Relaxed structures: amorphous Ta66Hf17Ti17 oxide

A learned potential made each cell by melting and quenching, and DFT then relaxed it at 0 K.

A cell of the glass, with its volume free (Hf5O70Ta20Ti5), relaxed in r2SCAN+rVV10:
100
Lattice="10.9722 0 0 0 10.9722 0 0 0 10.9722" pbc="T T T"
O 7.269 4.72 0.125
Ta 6.689 2.934 0.528
Ta 0.225 9.624 0.531
O 9.595 8.679 0.589
O 2.898 4.719 0.786
O 2.067 2 0.904
O 8.667 2.295 0.978
O 4.13 9.997 0.962
O 6.243 1.124 1.293
O 6.966 8.799 1.307
O 10.016 5.918 1.492
Hf 8.396 7.147 1.707
Ta 5.848 10.355 1.701
O 10.769 0.243 1.76
O 1.557 9.256 1.847
Ta 2.208 3.56 2.025
O 0.191 3.269 2.17
Ta 9.716 1.628 2.429
O 6.635 3.641 2.388
O 6.637 6.5 2.781
Ti 3.114 9.496 2.756
O 4.317 8.179 2.944
O 3.731 3.038 2.991
Ta 10.466 4.962 3.028
O 4.294 0.006 3.071
O 8.923 8.472 3.088
O 8.392 0.578 3.211
O 1.512 5.081 3.177
O 9.05 3.469 3.42
O 6.468 9.767 3.588
O 8.767 5.939 3.68
Ta 7.178 4.723 3.785
Ti 5.97 7.957 3.826
Ti 3.997 1.596 4.068
O 0.002 6.822 4.146
O 2.243 1.221 4.32
O 5.988 1.524 4.259
O 10.582 1.598 4.304
O 2.374 9.65 4.504
O 5.58 4.911 4.723
Ti 0.809 0.108 4.842
Ta 7.206 0.305 4.835
Ta 9.39 7.93 4.785
O 10.776 4.445 5.025
O 10.706 9.368 5.127
Ta 1.413 5.848 5.194
O 7.231 7.589 5.198
O 2.541 7.297 5.281
Ta 9.489 2.942 5.469
O 7.925 4.024 5.509
O 2.654 4.458 5.497
O 4.993 8.439 5.49
O 8.476 1.354 5.815
O 8.444 9.533 5.785
O 4.278 2.304 5.859
Ta 3.308 8.925 6.126
Hf 4.414 4.377 6.236
O 6.258 10.633 6.348
O 9.304 6.772 6.417
O 0.473 0.369 6.5
O 3.283 10.798 6.566
Hf 6.742 8.773 6.908
O 0.778 6.012 6.995
O 4.504 6.176 7.04
Hf 9.897 10.102 7.149
O 10.013 3.491 7.233
Ta 3.662 1.451 7.511
Ta 9.795 5.377 7.566
O 2.591 8.058 7.731
O 0.022 8.644 7.943
O 4.739 9.087 7.947
O 4.119 3.459 8.124
O 9.326 0.747 8.204
O 1.962 1.55 8.209
O 8.231 9.276 8.296
O 8.081 5.162 8.356
Ta 4.383 7.177 8.648
O 6.403 7.472 8.624
O 4.712 0.698 8.801
Ta 1.045 7.295 8.78
O 2.711 6.011 9.192
O 10.553 6.072 9.153
O 2.025 3.395 9.733
O 5.15 5.666 9.735
Ti 7.071 5.851 9.687
O 7.396 2.354 9.76
Ta 9.042 1.432 9.885
Ta 3.593 4.335 9.913
Ta 4.215 10.039 9.905
Ta 1.413 1.574 10.102
O 0.13 10.924 10.129
O 10.663 2.411 10.165
O 3.84 8.205 10.182
O 2.572 10.897 10.174
Hf 7.799 9.123 10.268
O 1.053 8.228 10.383
O 6.054 10.145 10.452
O 7.994 7.1 10.633
O 4.918 3.224 10.834
O 8.555 10.865 10.792

A cell of the glass, with its volume free (Hf5O70Ta20Ti5), relaxed in r2SCAN+rVV10:
100
Lattice="10.9348 0 0 0 10.9348 0 0 0 10.9348" pbc="T T T"
Ti 1.065 0.087 0.058
O 1.016 9.156 0.062
O 1.09 2.161 0.437
Ti 7.82 3.352 0.584
O 8.261 7.992 0.615
O 5.704 6.822 0.796
Ta 10.277 8.494 0.757
O 3.617 8.788 1.094
O 9.555 3.68 1.299
Ta 7.409 6.33 1.275
O 10.568 10.679 1.41
O 7.518 1.925 1.518
O 7.31 10.291 1.591
O 6.887 4.522 1.708
O 2.108 0.29 1.931
Ta 1.788 2.357 2.131
O 4.907 0.454 2.157
O 3.575 3.018 2.329
O 9.48 6.126 2.326
Ti 6.582 0.761 2.588
O 0.969 3.991 2.588
O 10.228 8.602 2.732
Hf 3.788 9.844 2.77
Ta 10.035 4.38 2.98
Ta 0.564 10.324 3.029
O 7.339 6.987 3.076
O 4.703 5.713 3.272
O 0.591 1.425 3.445
O 1.94 9.159 3.404
Ta 4.832 3.858 3.531
O 5.068 8.586 3.599
O 8.457 3.656 3.745
O 6.155 2.484 3.79
Ti 9.244 7.226 4.066
O 7.113 10.858 4.162
Hf 5.769 6.989 4.408
O 9.964 5.65 4.706
O 3.831 10.751 4.714
O 10.719 3.384 4.781
O 10.782 10.531 4.797
O 3.789 3.572 5.011
O 6.245 4.776 5.038
O 8.9 1.533 5.236
O 10.444 7.963 5.247
Ta 7.433 3.331 5.282
O 7.687 7.493 5.351
Ta 10.88 1.538 5.504
O 1.867 1.888 5.724
Ta 7.537 0.171 5.939
O 4.173 7.674 5.954
Ta 4.011 9.806 6.223
Ti 10.587 4.501 6.279
O 6.62 1.899 6.434
O 1.497 4.583 6.441
O 2.145 9.16 6.365
Ta 0.291 9.256 6.37
O 8.73 9.669 6.442
O 6.046 9.806 6.507
Ta 2.808 3.247 6.647
O 8.621 4.197 6.554
O 0.003 0.187 7.041
O 10.655 2.704 7.143
Ta 7.471 8.111 7.228
O 3.616 0.169 7.477
O 3.881 4.95 7.467
O 5.924 7.17 7.555
O 8.414 0.887 7.653
O 4.487 2.721 7.704
Ta 3.881 6.871 7.686
O 8.539 6.704 7.911
O 6.736 4.163 8.117
O 1.957 6.704 8.091
O 10.68 8.797 8.081
O 2.041 2.395 8.322
O 10.418 4.93 8.305
Ta 8.47 4.951 8.642
Hf 9.582 10.487 8.571
Hf 7.101 1.928 8.732
O 7.788 9.229 8.733
O 3.837 8.354 8.875
Ta 3.69 1.304 9.076
Ta 4.956 4.14 9.091
O 5.486 0.857 9.24
Hf 0.187 2.85 9.18
O 8.92 3.097 9.454
O 4.708 5.993 9.498
O 10.902 0.812 9.612
Ta 1.188 6.177 9.748
O 1.221 4.372 10.046
O 7.907 0.58 10.057
O 3.833 3.034 10.11
O 2.738 0.205 10.236
O 6.347 3.222 10.268
O 8.066 5.447 10.443
O 5.761 9.085 10.43
O 9.48 9.636 10.424
O 10.655 6.885 10.748
Ta 4.347 7.784 10.699
O 2.598 6.707 10.781
Ta 7.46 9.787 10.759

A cell of the glass, with its volume free (Hf5O70Ta20Ti5), relaxed in r2SCAN+rVV10:
100
Lattice="11.1819 0 0 0 11.1819 0 0 0 11.1819" pbc="T T T"
O 9.701 10.843 0.147
Ta 7.34 3.531 0.242
O 6.255 7.389 0.196
O 3.669 6.208 0.514
O 9.137 3.733 0.833
Ta 2.633 10.062 0.89
O 5.942 4.561 0.954
O 11.173 1.744 1.114
O 0.441 6.349 1.325
O 6.928 9.868 1.475
O 4.293 10.644 1.502
Ta 4.024 4.611 1.6
O 7.024 2.1 1.653
Ta 10.725 11.017 1.66
O 2.127 8.317 1.827
O 2.247 3.904 2.008
O 1.463 10.891 2.103
O 10.7 9.141 2.229
O 4.979 8.167 2.48
O 4.792 3.137 2.707
Ta 0.329 7.522 2.735
Ta 5.565 9.888 2.77
O 9.584 0.454 2.987
O 3.925 5.818 3.09
Ta 6.291 2.193 3.359
Ti 1.59 2.982 3.428
O 2.482 1.441 3.748
O 10.117 6.772 3.715
Ta 3.517 7.583 3.654
O 5.21 0.565 3.84
O 8.164 3.02 3.771
O 11.024 2.547 3.938
O 3.506 9.735 3.909
O 1.679 7.185 4.078
Ta 9.456 1.681 4.513
O 6.441 9.613 4.473
O 7.493 0.903 4.668
O 2.065 4.095 4.737
Ta 3.116 0.128 4.947
O 6.038 3.324 4.993
O 8.363 5.457 5.026
O 4.346 7.476 5.268
Ti 7.834 3.875 5.553
Ta 9.688 6.725 5.587
O 8.494 8.282 5.552
Ti 6.312 11.02 5.58
O 9.949 0.136 5.704
O 1.515 10.714 5.76
O 11.017 8.324 5.857
O 3.781 1.854 5.967
O 9.166 2.784 6.105
O 11.149 5.585 6.081
O 4.494 10.656 6.208
Ta 1.771 5.115 6.317
O 4.079 4.781 6.515
Ta 11.005 10.029 6.525
Ta 4.997 3.037 6.686
O 2.488 6.715 6.843
O 6.322 7.059 6.834
Ti 4.419 6.653 6.969
O 6.416 1.568 7.135
O 6.856 4.286 7.2
O 6.644 10.014 7.228
Ta 7.739 8.424 7.261
O 8.779 6.475 7.409
O 1.525 4.047 7.798
O 9.432 9.256 7.88
O 4.13 8.043 8.205
Hf 4.57 9.989 8.191
O 0.295 10.445 8.323
O 2.777 10.751 8.347
Ta 7.143 5.769 8.423
O 4.514 3.058 8.511
O 5.26 5.884 8.857
O 7.343 7.703 9.05
Hf 7.095 1.107 9.056
O 5.147 0.502 9.218
O 2.36 2.148 9.174
Ta 1.487 0.413 9.447
O 11.059 1.483 9.512
Ti 1.955 4.078 9.588
O 2.334 5.816 9.653
O 7.697 10.553 9.705
O 7.636 4.82 9.939
Hf 10.225 9.425 9.866
O 0.278 7.93 10.016
O 5.414 9.275 9.97
Ta 4.145 1.988 10.053
O 8.523 2.237 10.077
Hf 4.654 7.334 10.218
O 6.074 2.341 10.442
O 0.361 4.002 10.438
O 3.002 8.618 10.712
O 2.971 0.546 10.869
Ta 10.32 2.62 10.9
O 8.921 8.381 10.932
Ta 7.162 8.985 10.923
O 0.913 10.371 10.868
O 3.538 3.553 11.006
Hf 1.66 7.073 11.068

A cell of the glass, with its volume free (Hf5O70Ta20Ti5), relaxed in r2SCAN+rVV10:
100
Lattice="10.9055 0 0 0 10.9055 0 0 0 10.9055" pbc="T T T"
Ta 4.327 0.763 0.017
O 10.89 1.71 0.203
O 10.653 4.371 0.194
O 7.654 3.138 0.4
O 2.233 3.725 0.379
O 3.761 7.484 0.372
O 9.977 9.027 0.427
O 4.811 5.104 0.507
Ta 8.79 1.602 0.898
O 4.943 2.269 1.042
Ta 5.7 7.101 0.961
O 3.698 10.323 1.075
O 6.99 5.727 1.332
O 1.659 8.599 1.349
Hf 8.922 4.861 1.376
Ta 0.858 3.103 1.488
Ta 5.929 3.798 1.466
O 6.672 8.662 1.542
O 7.263 0.686 1.639
O 2.094 5.97 1.621
O 10.145 6.318 1.93
O 9.788 3.01 2.005
O 9.557 0.094 2.129
O 1.853 1.608 2.231
Hf 10.894 9.364 2.206
Ti 2.744 7.411 2.338
Ta 7.819 9.928 2.448
O 7.462 3.602 2.739
O 4.667 7.16 2.703
O 9.156 8.596 2.963
O 1.186 3.965 3.097
O 5.204 4.167 3.168
O 8.385 5.631 3.545
O 1.189 10.349 3.543
O 0.679 7.888 3.636
Ta 9.918 6.725 3.798
O 3.11 8.575 3.919
Ta 2.214 1.02 3.992
O 4.092 1.022 4.134
O 7.194 10.311 4.107
Ta 6.844 4.653 4.294
O 2.903 6.091 4.263
O 6.146 6.394 4.629
Ta 1.817 4.693 4.786
O 0.049 5.463 4.764
Ta 4.534 7.408 4.825
O 2.957 3.065 4.859
Ti 1.609 8.837 5.084
O 0.901 1.72 5.198
O 9.196 7.612 5.343
O 5.453 8.955 5.295
O 6.512 1.659 5.438
Ta 4.632 2.327 5.633
O 8.015 3.989 5.665
O 5.482 4.092 5.709
O 2.246 10.532 5.715
Ta 6.357 10.6 5.858
O 10.777 9.675 5.981
O 9.595 1.538 6.264
O 3.185 8.281 6.31
O 4.591 0.57 6.527
O 0.989 7.467 6.461
Ta 0.352 0.455 6.574
O 4.323 6.295 6.556
O 1.992 4.999 6.674
O 7.881 10.374 6.845
Ta 8.329 2.652 6.978
Ta 9.921 7.603 7.088
O 4.218 2.958 7.425
Ti 4.885 4.669 7.521
Ta 2.555 6.678 7.516
Hf 3.529 10.044 7.484
O 10.273 5.858 7.66
O 1.95 0.563 7.838
O 8.112 7.265 7.762
O 5.668 9.838 7.798
O 7.181 1.64 8.094
O 9.228 3.57 8.29
O 6.497 4.845 8.296
O 10.504 0.551 8.41
O 10.518 8.663 8.53
O 2.647 8.239 8.714
O 0.764 3.153 8.847
O 3.748 5.544 8.784
Ta 7.134 10.701 8.79
Ti 7.45 6.26 9.059
Ta 10.599 4.73 9.192
O 1.341 5.891 9.315
O 8.162 9.296 9.384
O 3.767 10.38 9.439
Ta 1.083 1.376 9.498
Ti 9.941 9.849 9.793
O 6.235 7.218 10.048
O 2.853 1.658 10.13
O 8.839 5.603 10.087
O 6.004 0.292 10.215
O 8.717 0.618 10.205
O 1.041 10.378 10.262
Hf 2.616 9.154 10.552
Hf 2.879 5.475 10.72

A cell of the glass, with its volume free (Hf5O72Ta20Ti6), relaxed in r2SCAN+rVV10:
103
Lattice="10.9106 0 0 0 10.9106 0 0 0 10.9106" pbc="T T T"
O 8.842 5.068 0.048
O 10.646 2.791 0.058
O 0.763 6.906 0.207
O 6.693 8.581 0.152
Ti 10.141 9.472 0.224
Ta 4.005 0.901 0.334
Ta 7.424 6.87 0.277
O 6.036 0.938 0.405
O 2.241 1.699 0.43
O 4.462 9.887 0.422
O 10.404 0.322 0.621
O 2.308 4.299 0.587
O 1.417 9.366 0.651
O 3.326 7.523 0.82
O 9.124 7.875 0.776
Ti 3.937 5.736 0.973
O 5.811 6.134 1.104
Ti 6.644 10.185 1.055
Ta 8.881 3.397 1.171
Ta 1.163 2.946 1.348
O 7.089 3.66 1.536
O 8.403 10.236 1.485
O 4 0.842 2.216
O 10.486 4.025 2.236
O 4.466 4.34 2.193
O 9.018 1.88 2.286
O 7.984 6.337 2.267
Hf 1.61 7.758 2.268
O 10.526 9.169 2.376
O 0.674 1.356 2.517
O 2.699 6.011 2.637
Ta 9.879 0.267 2.733
Ta 9.254 7.654 2.831
O 6.059 10.142 2.764
Hf 6.415 5.009 2.876
O 10.795 6.549 2.852
O 3.109 9.12 2.894
O 2.073 3.115 3.121
Ta 4.187 10.397 3.633
Ta 3.312 4.475 3.763
O 5.677 6.641 3.889
O 8.093 8.615 3.966
O 8.48 0.262 4.089
O 8.05 4.473 4.127
Hf 10.393 4.835 4.237
O 0.084 0.119 4.409
Ta 1.325 1.547 4.446
O 5.362 4.015 4.405
O 1.423 7.994 4.358
O 2.846 0.432 4.617
O 10.651 2.787 4.628
O 1.379 5.262 4.736
Ta 7.053 10.134 4.698
O 5.628 0.665 4.82
O 5.243 9.073 4.836
O 9.469 6.653 4.927
O 3.662 5.749 5.24
O 3.05 3.232 5.321
Ta 5.281 7.168 5.611
Ta 2.012 6.92 5.706
Hf 7.033 3.958 5.78
O 8.3 2.459 6.149
O 7.08 7.613 6.345
Ti 4.243 4.111 6.422
O 10.324 4.461 6.35
O 3.615 7.808 6.368
O 1.055 1.666 6.476
O 5.682 5.431 6.511
O 7.053 10.474 6.538
Ta 10.11 2.625 6.583
O 5.534 2.761 6.682
Ta 8.828 6.977 6.66
Ti 5.693 0.863 6.781
O 9.454 8.802 6.875
O 8.076 5.227 6.996
O 3.967 0.361 7.109
O 0.905 7.046 7.164
O 1.222 10.043 7.251
O 9.642 0.816 7.653
O 3.4 4.76 7.831
Ta 2.277 0.668 7.905
Ta 10.389 9.967 7.959
O 2.544 2.422 8.537
O 9.758 6.466 8.467
O 6.292 1.096 8.577
O 9.81 3.097 8.554
O 6.842 3.778 8.997
Hf 8.543 4.789 8.98
O 2.425 7.815 9.142
O 0.674 0.688 9.185
O 1.251 4.971 9.216
Ta 0.708 6.8 9.272
O 7.318 6.451 9.417
O 10.815 8.755 9.43
Ta 2.897 4.037 9.523
O 9.156 10.42 9.639
O 3.091 10.778 9.581
Ta 9.893 1.375 9.706
Ti 6.362 2.288 9.852
O 4.154 5.344 10.152
O 4.472 2.601 10.275
Ta 2.903 8.968 10.536
O 8.274 2.195 10.567

A cell of the glass, with its volume free (Hf6O72Ta20Ti5), relaxed in r2SCAN+rVV10:
103
Lattice="11.2094 0 0 0 11.2094 0 0 0 11.2094" pbc="T T T"
Ta 10.314 6.05 0.043
O 5.479 2.693 0.119
O 4.229 9.789 0.233
Ta 6.872 6.982 0.255
O 5.696 5.47 0.371
O 6.714 8.874 0.452
O 8.783 7.026 0.602
O 8.18 2.387 1.026
O 2.315 0.37 1.141
O 0.414 6.727 1.069
Hf 10.186 2.85 1.411
O 3.588 4.102 1.376
Ta 2.698 2.474 1.517
Ta 6.422 2.156 1.702
O 1.82 8.825 1.696
O 0.978 3.365 1.848
O 9.521 4.812 1.77
Ti 8.517 11.037 1.778
Ta 3.283 9.858 1.914
O 6.822 0.372 2.245
O 6.855 6.7 2.24
O 9.949 0.92 2.286
O 8.823 9.37 2.267
O 4.39 1.67 2.414
O 4.555 8.494 2.618
Ti 8.558 5.938 2.869
O 6.562 3.368 3.049
Hf 0.787 7.563 2.971
O 1.141 5.606 3.332
O 9.874 7.131 3.426
O 2.376 2.583 3.581
O 10.525 2.909 3.587
O 3.081 10.736 3.614
Ta 5.661 7.53 3.832
O 11.122 9.162 3.948
Ta 1.01 3.942 3.988
Ta 9.204 8.932 4.126
Ta 10.27 1.077 4.318
O 8.131 5.111 4.324
O 2.145 8.077 4.337
O 7.368 8.182 4.261
O 0.649 0.292 4.362
Ta 3.876 1.441 4.407
O 5.39 5.811 4.43
O 8.977 10.883 4.406
Hf 6.452 4.078 4.993
O 4.85 2.874 5.06
Hf 1.641 9.81 5.105
O 5.002 0.125 5.22
O 4.894 8.448 5.408
O 10.99 4.391 5.513
O 2.309 4.461 5.45
O 2.546 1.347 5.741
O 7.682 2.544 5.863
O 9.238 8.667 6.039
O 10.268 1.682 6.126
Ta 4.874 9.938 6.498
O 0.647 9.289 6.725
O 3.018 10.326 6.715
O 6.752 10.282 6.669
O 6.561 4.811 6.942
Ti 10.688 5.032 7.095
O 0.889 6.342 7.136
Ta 8.726 1.925 7.249
Ta 2.445 4.809 7.235
O 9.248 6.165 7.203
Ta 8.109 9.279 7.425
O 6.968 7.67 7.479
O 3.753 6.239 7.553
O 8.882 11.165 7.603
Hf 2.782 1.105 7.699
O 3.062 3.169 7.701
Ta 7.55 5.983 7.937
O 4.772 1.113 7.99
O 9.663 3.564 7.977
Hf 0.397 8.046 8.189
O 0.824 4.226 8.32
O 4.793 9.246 8.472
O 7.301 2.299 8.6
O 9.79 8.999 8.626
O 1.076 1.614 8.71
Ta 3.771 7.322 9.096
O 2.146 8.21 9.134
O 9.657 1.482 9.179
O 4.952 3.821 9.278
O 7.526 9.695 9.286
Ta 5.663 2.061 9.354
Ta 11.017 2.834 9.404
O 2.821 11.177 9.459
O 10.748 6.685 9.575
Ta 9.583 10.751 9.558
O 7.605 5.994 9.809
O 5.437 7.56 10.09
O 0.145 10.589 10.053
O 3.334 5.882 10.196
Ta 5.729 9.722 10.219
O 5.935 0.382 10.351
Ti 1.645 0.599 10.557
O 2.573 2.386 10.825
O 10.453 4.156 10.758
Ti 4.398 4.472 10.955
O 0.005 1.862 11.1
O 8.772 10.947 11.206
